Relaxed structures from a DFT study of interstitial H in amorphous In2O3

They can include metastable forms and reference structures, such as a clean host or a free molecule. Learned potentials proposed many of the starting structures, and made any amorphous part.

A periodic cell (HIn72O108, charge +1), relaxed in HSE06:
181
Lattice="13.5484 0 0 0 13.5484 0 0 0 13.5484" pbc="T T T"
In 9.625 6.315 0.086
In 0.533 2.688 0.163
O 5.449 4.816 0.163
In 3.888 11.338 0.313
In 12.869 6.625 0.618
O 11.016 10.759 0.563
O 0.765 11.395 0.689
In 11.178 3.651 0.774
O 1.086 0.832 0.89
O 9.884 8.213 0.983
O 12.907 8.7 1.011
O 2.802 9.581 1.071
O 3.084 6.313 1.161
In 12.421 12.17 1.177
In 4.315 8.086 1.271
In 9.146 10.23 1.258
O 5.725 11.122 1.302
O 4.561 2.284 1.504
O 11.184 5.647 1.488
In 9.315 0.712 1.563
O 8.25 12.49 1.594
In 2.986 0.712 1.655
In 3.766 4.382 1.66
In 6.679 5.675 1.657
O 12.954 3.059 1.934
O 8.633 5.303 1.947
O 6.263 7.664 1.952
O 11.263 0.017 2.201
O 10.264 2.533 2.201
O 0.5 6.01 2.152
O 3.117 12.203 2.214
O 7.753 1.958 2.478
In 1.673 10.758 2.623
In 12.301 9.233 2.943
O 2.262 3.819 2.99
O 5.397 4.747 2.994
O 13.191 11.311 3.009
In 6.79 11.821 2.995
In 1.778 7.163 3.149
O 8.216 10.132 3.094
In 5.875 1.826 3.154
In 10.042 6.407 3.209
O 3.589 8 3.307
In 11.935 1.701 3.357
In 0.27 4.39 3.371
O 5.51 13.368 3.424
In 8.885 3.388 3.594
O 0.797 8.977 3.612
O 2.801 0.911 3.739
In 6.964 8.539 3.697
O 11.736 7.418 3.842
O 11.017 10.373 4.081
O 8.568 7.381 4.321
O 5.739 10.405 4.311
In 3.72 12.649 4.258
O 10.19 4.781 4.492
In 2.96 2.827 4.637
O 12.759 3.212 4.639
O 2.775 10.731 4.595
O 12.814 0.439 4.766
In 12.228 12.021 4.756
O 10.039 1.967 4.943
O 4.959 2.393 4.862
O 7.322 3.85 4.915
O 0.901 6.135 4.874
O 7.89 12.385 4.928
In 5.723 5.336 5.043
In 4.221 9.045 4.986
In 9.262 10.73 4.994
O 5.744 7.501 5.078
O 3.785 4.764 5.613
In 1.102 9.595 5.625
In 12.411 6.895 5.706
In 9.188 0.36 5.935
In 11.211 3.676 5.958
O 0.232 11.386 5.973
O 10.482 12.242 6.016
O 7.907 9.656 6.13
In 6.298 11.446 6.092
O 1.645 2.59 6.177
O 4.671 12.918 6.229
In 2.469 6.144 6.301
O 2.626 8.262 6.319
In 8.352 7.466 6.381
In 0.012 1.259 6.489
In 5.562 1.615 6.611
O 13.042 8.63 6.557
O 7.515 1.179 6.907
In 7.851 3.783 6.921
O 7.075 5.789 6.862
O 4.759 9.97 6.937
O 12.222 5.331 7.036
O 10.399 7.404 6.973
H 4.057 10.625 7.098
O 12.31 2.63 7.51
O 9.768 3.889 7.556
O 1.511 0.267 7.803
O 6.05 3.371 7.753
In 2.616 3.052 7.923
O 1.73 5.075 7.884
O 7.085 11.857 7.946
In 3.451 13.138 7.942
O 12.616 13.38 7.947
O 4.083 1.583 8.022
In 11.557 9.012 8.044
In 0.532 11.845 7.954
O 9.698 0.456 8.129
O 2.499 11.031 8.134
O 9.949 10.381 8.248
O 4.17 6.75 8.29
In 7.911 9.987 8.311
In 10.902 12.27 8.348
O 7.749 7.926 8.353
In 3.369 8.728 8.357
In 10.66 5.928 8.539
In 13.39 4.34 8.591
In 6.225 6.4 8.73
In 7.716 0.084 8.844
O 12.585 10.675 8.839
In 10.634 2.356 8.951
O 1.084 2.76 9.344
O 11.962 7.465 9.347
O 1.774 7.886 9.468
O 3.528 3.862 9.647
In 0.327 0.843 9.689
In 5.502 3.022 9.729
O 11.573 4.315 9.693
In 2.653 5.943 9.657
O 9.106 5.993 9.894
O 6.378 1.143 10.043
O 4.159 9.697 9.97
O 3.773 12.95 9.958
O 11.93 1.312 10.2
O 0.826 12.339 10.245
O 9.027 2.593 10.261
O 6.376 4.855 10.315
In 2.787 11.185 10.296
O 0.477 5.487 10.435
O 7.546 9.876 10.379
O 6.242 7.538 10.537
In 0.032 7.62 10.635
O 10.804 12.162 10.574
In 8.405 7.794 10.719
O 8.141 12.867 10.78
In 12.644 11.348 10.902
In 8.454 4.46 11.206
In 9.128 11.051 11.206
In 2.576 2.863 11.252
In 5.663 9.482 11.347
O 9.957 9.089 11.359
In 4.942 0.069 11.482
O 3.512 5.841 11.536
O 1.251 1.321 11.634
O 4.528 2.218 11.615
In 12.142 4.811 11.613
In 8.101 1.259 11.653
O 13.046 9.529 11.743
In 5.555 6.216 12.012
In 11.405 0.771 12.06
O 5.295 11.467 12.126
O 2.313 11.001 12.257
O 7.927 6.355 12.418
O 11.643 6.876 12.443
O 7.5 3.09 12.495
O 10.213 4.524 12.596
O 0.98 7.512 12.629
O 12.728 12.814 12.627
O 12.187 2.592 12.797
In 1.364 13.031 12.766
In 2.024 5.749 12.948
O 5.066 8.153 12.885
O 6.429 0.547 12.953
In 11.292 8.96 12.958
O 8.204 10.626 13.024
O 9.629 0.797 13.051
O 0.014 4.84 13.172
O 3.483 13.372 13.237
In 5.707 2.654 13.298
O 2.427 3.63 13.271
In 1.083 9.523 13.264
In 6.902 12.121 13.445

A periodic cell (HIn72O108, charge +1), relaxed in r2SCAN:
181
Lattice="13.5484 0 0 0 13.5484 0 0 0 13.5484" pbc="T T T"
O 5.332 4.737 0.026
In 0.553 2.579 0.058
In 9.653 6.292 0.163
In 3.941 11.321 0.337
In 12.842 6.581 0.702
O 0.817 11.368 0.707
In 11.234 3.594 0.752
O 1.051 0.729 0.944
O 11.177 10.642 0.923
O 12.991 8.651 1.003
O 3.087 6.309 1.139
O 2.832 9.563 1.114
In 4.295 8.04 1.249
O 9.881 8.181 1.176
In 12.53 12.267 1.211
In 9.169 10.332 1.337
O 5.796 11.162 1.329
In 6.704 5.557 1.372
O 4.521 2.262 1.508
O 8.31 12.465 1.502
In 9.315 0.73 1.622
In 3.673 4.325 1.602
O 11.205 5.567 1.572
In 2.987 0.706 1.702
O 6.282 7.558 1.737
O 13.093 3.099 1.902
O 8.622 5.334 2.004
O 0.635 5.982 2.098
O 11.306 0.061 2.179
O 3.208 12.198 2.2
O 7.766 2.104 2.294
O 10.365 2.539 2.326
In 1.688 10.81 2.649
O 5.421 4.639 2.824
In 12.262 9.379 2.848
O 2.272 3.763 3.043
In 6.835 12.044 3.016
O 8.078 10.164 3.106
O 13.22 11.431 3.082
In 12.175 1.7 3.203
In 5.94 2.158 3.197
In 10.111 6.535 3.204
In 1.786 7.258 3.16
In 0.32 4.433 3.419
O 3.699 7.947 3.356
In 7.062 8.404 3.412
O 5.611 0.097 3.515
In 8.898 3.542 3.457
O 0.762 9.033 3.605
O 2.767 0.822 3.801
O 11.857 7.488 3.77
O 10.99 10.413 4.112
In 3.883 12.572 4.221
O 8.746 7.638 4.324
O 5.534 10.912 4.368
O 8.444 12.678 4.358
O 12.656 3.273 4.605
O 10.066 4.933 4.564
O 2.729 10.733 4.568
In 2.961 2.731 4.671
O 7.215 3.845 4.66
In 12.156 12.045 4.837
O 12.518 0.533 4.882
In 5.679 5.314 4.894
O 0.912 6.167 4.855
In 9.193 10.804 4.946
O 4.975 2.458 4.999
O 5.997 7.508 4.972
In 4.286 9.155 4.962
O 9.468 2.316 5.439
O 3.777 4.8 5.551
In 1.087 9.726 5.636
In 12.54 7.022 5.655
In 9.147 0.32 5.94
In 11.166 3.823 5.977
O 0.249 11.554 6.006
O 1.551 2.638 6.163
O 2.564 8.314 6.235
O 10.454 12.162 6.238
In 2.534 6.218 6.293
In 8.1 7.424 6.264
O 7.808 10.03 6.267
O 4.476 12.919 6.283
In 6.074 11.409 6.361
In 5.627 1.248 6.489
In 13.461 1.322 6.545
In 8.015 3.708 6.606
O 12.953 8.799 6.57
O 6.936 5.569 6.792
O 7.175 13.352 6.782
O 4.889 9.731 6.859
O 12.176 5.505 7.003
O 10.15 7.61 7.091
O 12.269 2.767 7.532
O 9.756 4.134 7.64
O 6.781 2.51 7.733
O 1.685 5.141 7.829
O 1.445 0.454 7.941
In 2.582 3.054 7.892
O 4.169 1.633 7.987
In 0.437 11.952 8.018
In 3.339 13.186 7.996
O 12.537 13.484 7.984
O 9.523 0.569 8.146
In 11.4 9.112 8.069
O 4.104 6.788 8.187
O 7.464 7.836 8.166
In 3.479 8.91 8.173
O 2.364 11.091 8.182
In 7.799 9.823 8.395
In 10.809 12.399 8.43
In 10.538 6.05 8.526
O 6.444 11.525 8.548
In 13.346 4.478 8.567
In 6.132 6.301 8.684
O 9.738 10.513 8.72
O 12.45 10.776 8.868
In 7.583 13.522 8.885
In 10.581 2.48 8.966
H 5.701 11.161 9.085
O 1.115 2.949 9.441
O 3.683 3.93 9.422
O 11.924 7.567 9.352
In 5.538 2.859 9.499
O 1.908 8.104 9.49
In 2.595 6.055 9.561
O 11.527 4.44 9.68
In 0.343 1.011 9.811
O 4.38 9.909 9.782
O 3.705 12.943 9.993
O 6.345 1.04 10.14
O 9.095 6.064 10.059
O 11.914 1.438 10.213
O 6.375 4.711 10.183
O 9.035 2.577 10.347
O 0.439 5.669 10.348
In 2.754 11.124 10.281
O 0.806 12.449 10.348
O 6.171 7.392 10.545
In 0.083 7.796 10.531
O 7.52 9.671 10.499
O 10.814 12.328 10.69
O 8.118 12.769 10.786
In 12.634 11.398 10.949
In 8.347 7.74 11.008
In 9.176 10.966 11.086
In 2.664 3.129 11.21
In 8.421 4.417 11.235
In 5.57 9.375 11.367
In 4.861 0.066 11.522
O 3.322 5.527 11.457
O 10.005 9.042 11.46
O 4.509 2.247 11.562
In 12.071 5.044 11.552
In 8.065 1.22 11.684
O 1.324 1.479 11.717
O 13.036 9.568 11.765
In 5.37 6.056 11.907
In 11.302 0.679 12.007
O 5.306 11.391 12.136
O 2.352 10.932 12.248
O 0.987 7.529 12.545
O 7.499 3.078 12.571
O 10.22 4.515 12.617
O 7.831 6.285 12.624
O 11.545 6.907 12.576
O 12.74 12.805 12.663
In 1.388 13.03 12.719
O 4.837 8.015 12.78
O 12.146 2.364 12.926
O 6.393 0.498 12.961
In 1.919 5.754 12.992
O 8.349 10.592 13.012
O 9.566 0.751 13.085
O 13.457 4.816 13.109
In 11.322 8.99 13.066
O 3.468 13.353 13.228
In 5.674 2.569 13.293
In 1.121 9.493 13.284
O 2.399 3.663 13.361
In 6.969 12.058 13.371

A periodic cell (HIn72O108, charge +1), relaxed in HSE06:
181
Lattice="13.5484 0 0 0 13.5484 0 0 0 13.5484" pbc="T T T"
O 5.365 4.754 0.024
In 0.557 2.583 0.06
In 9.658 6.29 0.183
In 3.934 11.314 0.334
In 12.852 6.583 0.717
O 0.795 11.362 0.717
In 11.242 3.601 0.761
O 1.103 0.759 0.923
O 11.147 10.638 0.914
O 12.973 8.649 1.025
O 3.081 6.287 1.097
O 9.863 8.193 1.144
O 2.826 9.564 1.087
In 4.273 8.024 1.239
In 12.499 12.23 1.212
In 9.146 10.317 1.314
O 5.785 11.169 1.323
In 6.698 5.55 1.415
O 4.528 2.274 1.467
O 8.307 12.472 1.515
In 9.324 0.728 1.603
In 3.68 4.332 1.589
O 11.209 5.573 1.581
In 3.019 0.687 1.691
O 6.252 7.539 1.765
O 13.1 3.091 1.904
O 8.621 5.336 2.008
O 0.615 6 2.146
O 11.319 0.076 2.153
O 3.181 12.182 2.192
O 7.781 2.078 2.343
O 10.365 2.539 2.319
In 1.671 10.801 2.645
O 5.409 4.637 2.826
In 12.25 9.362 2.88
O 2.297 3.77 3.046
In 6.829 12.019 3.013
O 8.081 10.14 3.096
O 13.203 11.412 3.082
In 12.171 1.702 3.202
In 5.923 2.094 3.151
In 10.119 6.49 3.237
In 1.768 7.261 3.201
O 3.662 7.97 3.337
O 5.567 0.058 3.401
In 0.343 4.408 3.412
In 7.079 8.378 3.414
In 8.896 3.508 3.487
O 0.746 9.028 3.625
O 2.801 0.828 3.777
O 11.831 7.484 3.813
O 10.991 10.42 4.135
In 3.878 12.562 4.208
O 8.727 7.575 4.34
O 5.516 10.922 4.373
O 8.385 12.671 4.391
O 12.655 3.28 4.595
O 10.086 4.888 4.561
O 2.711 10.729 4.555
In 2.987 2.723 4.663
O 7.24 3.907 4.686
In 12.172 12.046 4.846
O 12.58 0.526 4.859
In 5.689 5.325 4.891
O 0.939 6.153 4.88
O 5.97 7.513 4.944
In 4.276 9.159 4.95
In 9.194 10.833 4.94
O 5.002 2.419 4.957
O 9.45 2.304 5.453
O 3.803 4.804 5.552
In 1.09 9.713 5.644
In 12.599 6.997 5.657
In 9.115 0.321 5.955
In 11.177 3.816 5.988
O 0.235 11.518 6.025
O 1.585 2.609 6.154
O 2.564 8.296 6.236
O 10.458 12.206 6.214
In 2.564 6.203 6.316
In 8.109 7.4 6.283
O 7.812 10.094 6.266
O 4.473 12.933 6.272
In 6.06 11.413 6.361
In 5.61 1.275 6.511
In 13.467 1.322 6.544
In 8.016 3.731 6.623
O 12.958 8.771 6.572
O 6.953 5.591 6.814
O 4.84 9.761 6.841
O 7.147 13.391 6.804
O 12.18 5.506 7.009
O 10.107 7.614 7.163
O 12.272 2.762 7.53
O 9.77 4.126 7.641
O 6.731 2.578 7.719
O 1.696 5.123 7.837
O 1.438 0.447 7.934
In 2.556 3.032 7.909
O 4.145 1.634 7.98
In 0.435 11.947 8.025
In 3.328 13.184 7.982
O 12.539 13.478 7.981
O 7.374 7.894 8.112
In 11.42 9.098 8.076
O 9.514 0.554 8.155
O 4.109 6.78 8.201
In 3.486 8.9 8.177
O 2.361 11.111 8.202
In 7.841 9.834 8.381
In 10.813 12.399 8.426
In 10.549 6.047 8.541
O 6.468 11.514 8.535
In 13.35 4.482 8.581
In 6.141 6.321 8.7
O 9.77 10.51 8.687
O 12.457 10.769 8.864
In 7.58 13.516 8.89
In 10.584 2.486 8.977
H 5.731 11.169 9.077
O 1.08 2.924 9.427
O 11.943 7.566 9.364
In 5.533 2.877 9.504
O 3.64 3.884 9.467
O 1.899 8.081 9.461
In 2.6 6.05 9.563
O 11.543 4.452 9.695
In 0.314 0.992 9.8
O 4.355 9.882 9.803
O 9.085 6.078 10.043
O 3.75 12.932 9.968
O 6.354 1.061 10.124
O 11.895 1.423 10.22
O 6.362 4.724 10.175
O 9.041 2.606 10.347
In 2.772 11.144 10.285
O 0.786 12.453 10.329
O 0.452 5.668 10.359
In 0.102 7.797 10.529
O 7.545 9.674 10.484
O 6.205 7.402 10.562
O 10.821 12.304 10.69
O 8.136 12.788 10.771
In 12.638 11.393 10.943
In 8.371 7.749 11.026
In 9.172 10.98 11.099
In 2.645 3.061 11.207
In 8.422 4.438 11.238
O 3.356 5.613 11.447
In 5.594 9.387 11.355
In 4.871 0.06 11.516
O 9.994 9.062 11.488
O 4.501 2.223 11.562
In 12.071 5.067 11.568
In 8.076 1.232 11.667
O 1.307 1.452 11.699
O 13.028 9.57 11.77
In 5.376 6.096 11.924
In 11.322 0.682 12.026
O 5.304 11.387 12.139
O 2.315 10.958 12.236
O 7.495 3.078 12.545
O 0.986 7.545 12.545
O 10.236 4.522 12.631
O 7.879 6.293 12.605
O 11.55 6.907 12.598
O 12.74 12.8 12.672
In 1.383 13.03 12.737
O 4.887 8.048 12.796
O 6.403 0.504 12.936
O 12.157 2.367 12.944
In 1.924 5.763 12.942
O 8.329 10.636 13.009
O 9.573 0.769 13.072
O 13.461 4.84 13.116
In 11.32 8.982 13.076
O 3.476 13.334 13.22
In 5.673 2.588 13.255
O 2.385 3.671 13.303
In 1.105 9.504 13.281
In 6.949 12.078 13.392

A periodic cell (HIn72O108, charge +1), relaxed in r2SCAN:
181
Lattice="13.5484 0 0 0 13.5484 0 0 0 13.5484" pbc="T T T"
In 0.499 2.674 0.106
In 9.559 6.364 0.066
O 5.456 4.847 0.2
In 3.876 11.4 0.387
O 10.93 10.847 0.492
In 12.846 6.665 0.623
O 0.764 11.419 0.714
In 11.162 3.685 0.76
O 1.021 0.825 0.927
O 9.849 8.25 0.974
O 12.869 8.756 1.03
O 2.811 9.598 1.135
O 3.123 6.372 1.189
In 12.405 12.183 1.195
In 4.357 8.146 1.326
In 9.084 10.25 1.253
O 5.732 11.147 1.345
O 4.528 2.312 1.537
O 11.172 5.676 1.487
In 9.318 0.729 1.593
In 3.719 4.388 1.648
O 8.261 12.486 1.63
In 2.94 0.776 1.684
In 6.65 5.668 1.757
O 12.961 3.101 1.915
O 8.631 5.326 1.891
O 6.3 7.678 1.979
O 0.551 6.062 2.108
O 10.288 2.543 2.214
O 3.114 12.262 2.239
O 11.246 0.006 2.262
O 7.732 1.998 2.423
In 1.677 10.798 2.672
O 2.236 3.869 3.013
O 5.38 4.635 3.033
In 12.308 9.243 2.997
O 13.174 11.329 3.038
O 8.21 10.161 3.127
In 6.769 11.873 3.07
In 5.877 1.974 3.227
In 10.053 6.411 3.202
In 1.83 7.196 3.166
In 12.001 1.712 3.329
In 0.242 4.464 3.354
O 3.648 8.035 3.375
O 5.501 13.467 3.447
In 8.901 3.366 3.603
O 0.809 8.998 3.633
In 6.964 8.558 3.748
O 2.704 0.943 3.776
O 11.781 7.388 3.832
O 11.008 10.369 4.134
O 8.591 7.382 4.303
O 5.734 10.418 4.311
In 3.709 12.719 4.292
O 10.162 4.787 4.511
O 12.774 3.239 4.628
O 2.771 10.797 4.624
In 2.887 2.858 4.668
O 12.807 0.46 4.794
In 12.204 12.042 4.789
O 4.878 2.398 4.939
O 7.274 3.715 4.889
O 0.931 6.159 4.883
O 10.006 1.967 4.982
In 9.231 10.724 5.033
O 7.833 12.375 5.02
In 5.716 5.266 5.086
O 5.786 7.419 5.1
In 4.267 9.054 5.098
In 1.107 9.664 5.647
O 3.766 4.735 5.697
In 12.476 6.917 5.712
In 9.146 0.348 5.963
In 11.225 3.665 5.957
O 0.227 11.453 6.028
O 7.918 9.574 6.147
O 10.461 12.228 6.074
In 6.16 11.379 6.19
O 1.627 2.593 6.254
O 2.591 8.32 6.318
O 4.668 12.993 6.276
In 2.524 6.217 6.35
In 8.364 7.42 6.375
In 0.03 1.221 6.542
O 13.017 8.693 6.566
In 5.501 1.586 6.671
O 7.152 5.704 6.814
In 7.86 3.634 6.908
O 7.509 1.282 6.96
O 12.249 5.33 7.022
O 10.409 7.414 6.964
O 4.955 9.805 6.973
O 12.336 2.636 7.527
O 9.778 3.879 7.564
O 5.99 3.448 7.756
O 1.52 0.238 7.877
In 2.689 3.139 7.927
O 1.728 5.138 7.907
In 0.521 11.836 8.038
O 7.081 11.863 7.991
In 3.459 13.079 8.007
O 12.601 13.381 7.989
In 11.511 9.03 8.057
O 9.677 0.458 8.157
O 4.081 1.576 8.166
O 4.141 6.794 8.188
In 3.496 8.941 8.258
In 7.802 9.929 8.299
O 9.867 10.371 8.35
O 2.473 10.999 8.267
O 7.756 7.833 8.425
In 10.876 12.261 8.367
In 10.695 5.906 8.488
In 13.428 4.351 8.598
In 6.181 6.265 8.611
In 7.708 0.083 8.892
O 12.534 10.695 8.901
In 10.662 2.352 8.95
O 1.154 2.8 9.384
O 11.968 7.475 9.35
O 1.865 8.052 9.491
O 3.572 3.989 9.647
In 0.374 0.88 9.745
In 5.492 3.036 9.747
O 11.602 4.318 9.689
In 2.671 6.073 9.658
O 9.194 5.973 9.897
O 3.782 12.892 10.022
O 6.38 1.165 10.089
O 4.321 9.619 10.098
O 11.967 1.347 10.215
H 5.074 8.045 10.158
O 9.036 2.571 10.262
O 6.41 4.884 10.312
O 0.509 5.573 10.438
O 5.871 7.508 10.376
O 7.553 9.766 10.411
In 2.855 11.083 10.382
O 0.84 12.389 10.39
In 0.078 7.718 10.595
In 8.55 7.811 10.62
O 10.775 12.261 10.626
O 8.06 12.838 10.85
In 12.613 11.396 10.962
In 8.464 4.46 11.169
In 9.118 11.066 11.223
In 2.569 2.994 11.251
O 10.031 9.162 11.323
In 4.892 0.141 11.528
O 4.513 2.294 11.637
In 12.114 4.915 11.592
O 3.504 5.884 11.573
In 5.823 9.658 11.604
In 8.071 1.284 11.679
O 1.241 1.438 11.719
O 13.069 9.565 11.763
In 11.342 0.756 12.039
In 5.563 6.214 12.049
O 5.289 11.589 12.202
O 7.874 6.503 12.274
O 2.365 10.981 12.331
O 7.493 3.146 12.496
O 11.586 6.921 12.457
O 10.163 4.578 12.586
O 0.948 7.54 12.659
O 12.704 12.846 12.669
O 12.112 2.579 12.803
In 1.347 13.053 12.757
O 5.161 8.184 12.925
O 6.405 0.624 13.003
In 2 5.792 12.989
In 11.298 9.011 12.98
O 8.055 10.578 13.002
O 9.575 0.757 13.072
O 13.516 4.853 13.16
O 2.423 3.688 13.328
In 1.09 9.539 13.314
O 3.449 13.433 13.254
In 5.713 2.69 13.352
In 6.911 12.216 13.509

A periodic cell (HIn72O108, charge +1), relaxed in HSE06:
181
Lattice="13.5484 0 0 0 13.5484 0 0 0 13.5484" pbc="T T T"
In 0.495 2.699 0.114
In 9.557 6.384 0.073
O 5.463 4.85 0.178
In 3.869 11.405 0.382
O 10.958 10.832 0.53
In 12.851 6.661 0.643
O 0.756 11.418 0.714
In 11.152 3.701 0.785
O 1.045 0.858 0.906
O 9.846 8.28 0.92
O 12.873 8.741 1.046
O 3.119 6.35 1.15
O 2.81 9.61 1.113
In 12.408 12.178 1.2
In 4.323 8.13 1.31
In 9.102 10.262 1.252
O 5.718 11.179 1.35
O 4.543 2.312 1.511
O 11.175 5.683 1.504
In 9.327 0.728 1.585
In 2.941 0.769 1.67
In 3.733 4.4 1.653
In 6.642 5.693 1.73
O 8.253 12.504 1.652
O 8.621 5.432 1.843
O 12.962 3.104 1.922
O 6.257 7.688 1.981
O 0.538 6.061 2.147
O 11.267 0.039 2.223
O 10.274 2.55 2.228
O 3.088 12.263 2.228
O 7.743 1.952 2.498
In 1.664 10.795 2.662
O 2.258 3.855 3.014
O 5.386 4.682 3.008
In 12.292 9.237 3.003
O 13.171 11.332 3.042
O 8.225 10.139 3.118
In 6.783 11.832 3.081
In 5.852 1.871 3.18
In 10.043 6.37 3.232
In 1.792 7.202 3.206
In 12.002 1.714 3.329
In 0.268 4.436 3.357
O 3.6 8.041 3.352
O 5.501 13.401 3.452
O 0.784 9.004 3.641
In 8.901 3.28 3.688
In 6.978 8.532 3.738
O 2.773 0.955 3.753
O 11.746 7.394 3.864
O 11.012 10.377 4.139
O 8.589 7.361 4.331
O 5.762 10.375 4.321
In 3.701 12.699 4.281
O 10.155 4.742 4.51
O 12.756 3.246 4.62
O 2.761 10.791 4.596
In 2.936 2.861 4.669
O 12.804 0.46 4.797
In 12.214 12.036 4.802
O 4.93 2.393 4.902
O 7.303 3.782 4.936
O 0.934 6.152 4.908
O 10.009 1.935 5.016
In 9.236 10.715 5.038
O 7.832 12.338 5.035
In 5.728 5.283 5.059
O 5.764 7.413 5.058
In 4.262 9.033 5.073
In 1.107 9.657 5.644
O 3.784 4.754 5.654
In 12.489 6.914 5.72
In 9.14 0.321 5.986
In 11.232 3.666 5.974
O 0.229 11.436 6.033
O 10.465 12.225 6.069
O 1.651 2.566 6.227
O 7.954 9.562 6.177
In 6.147 11.349 6.201
O 2.582 8.303 6.299
O 4.656 12.963 6.263
In 2.539 6.199 6.36
In 8.385 7.429 6.405
In 0.025 1.228 6.54
In 5.517 1.594 6.649
O 13.018 8.686 6.563
O 7.137 5.745 6.847
In 7.858 3.691 6.942
O 4.909 9.793 6.945
O 7.498 1.235 6.958
O 12.25 5.335 7.033
O 10.411 7.412 7.004
O 12.334 2.638 7.531
O 9.78 3.872 7.57
O 6.012 3.415 7.763
O 1.511 0.243 7.872
In 2.652 3.085 7.942
O 1.741 5.101 7.899
In 0.517 11.847 8.033
O 7.076 11.83 7.995
In 3.449 13.082 7.986
O 12.6 13.385 7.994
O 4.074 1.564 8.1
In 11.539 9.035 8.064
O 9.668 0.446 8.168
O 4.128 6.792 8.183
In 3.47 8.944 8.247
In 7.854 9.935 8.321
O 9.902 10.372 8.342
O 2.458 11.014 8.273
In 10.881 12.268 8.386
In 10.722 5.923 8.516
O 7.767 7.849 8.463
In 13.43 4.358 8.614
In 6.17 6.315 8.622
In 7.688 0.067 8.875
O 12.551 10.702 8.898
In 10.655 2.355 8.961
O 1.122 2.784 9.377
O 11.993 7.494 9.363
O 1.864 8.021 9.461
In 2.669 6.05 9.642
In 0.341 0.875 9.744
In 5.5 3.05 9.746
O 3.554 3.936 9.651
O 11.621 4.332 9.707
O 9.233 5.987 9.926
O 3.812 12.896 9.996
O 6.383 1.177 10.074
O 4.266 9.629 10.091
O 11.941 1.339 10.231
H 4.979 8.02 10.171
O 9.046 2.601 10.273
O 6.406 4.907 10.294
O 0.52 5.579 10.432
O 5.804 7.531 10.37
O 7.552 9.764 10.435
In 2.844 11.122 10.376
O 0.826 12.399 10.378
In 0.108 7.721 10.593
In 8.58 7.822 10.64
O 10.782 12.226 10.622
O 8.085 12.859 10.817
In 12.619 11.396 10.959
In 8.468 4.478 11.177
In 9.113 11.081 11.234
In 2.569 2.955 11.255
O 10.03 9.179 11.338
In 4.907 0.13 11.516
O 3.505 5.892 11.546
O 4.514 2.275 11.628
In 12.101 4.95 11.607
In 5.78 9.652 11.56
In 8.079 1.289 11.657
O 1.232 1.424 11.701
O 13.07 9.573 11.767
In 5.555 6.229 12.041
In 11.363 0.784 12.075
O 5.294 11.578 12.205
O 7.876 6.516 12.258
O 2.346 11.005 12.319
O 7.477 3.144 12.464
O 11.598 6.926 12.478
O 10.165 4.598 12.606
O 0.965 7.555 12.648
O 12.704 12.853 12.673
O 12.113 2.597 12.838
In 1.341 13.065 12.763
O 5.161 8.192 12.919
O 6.412 0.62 12.982
In 2.004 5.796 12.954
In 11.307 9.014 12.981
O 8.101 10.652 13.023
O 9.578 0.788 13.066
O 13.519 4.878 13.156
O 3.449 13.427 13.247
In 5.705 2.698 13.318
O 2.406 3.69 13.294
In 1.087 9.549 13.306
In 6.898 12.225 13.533
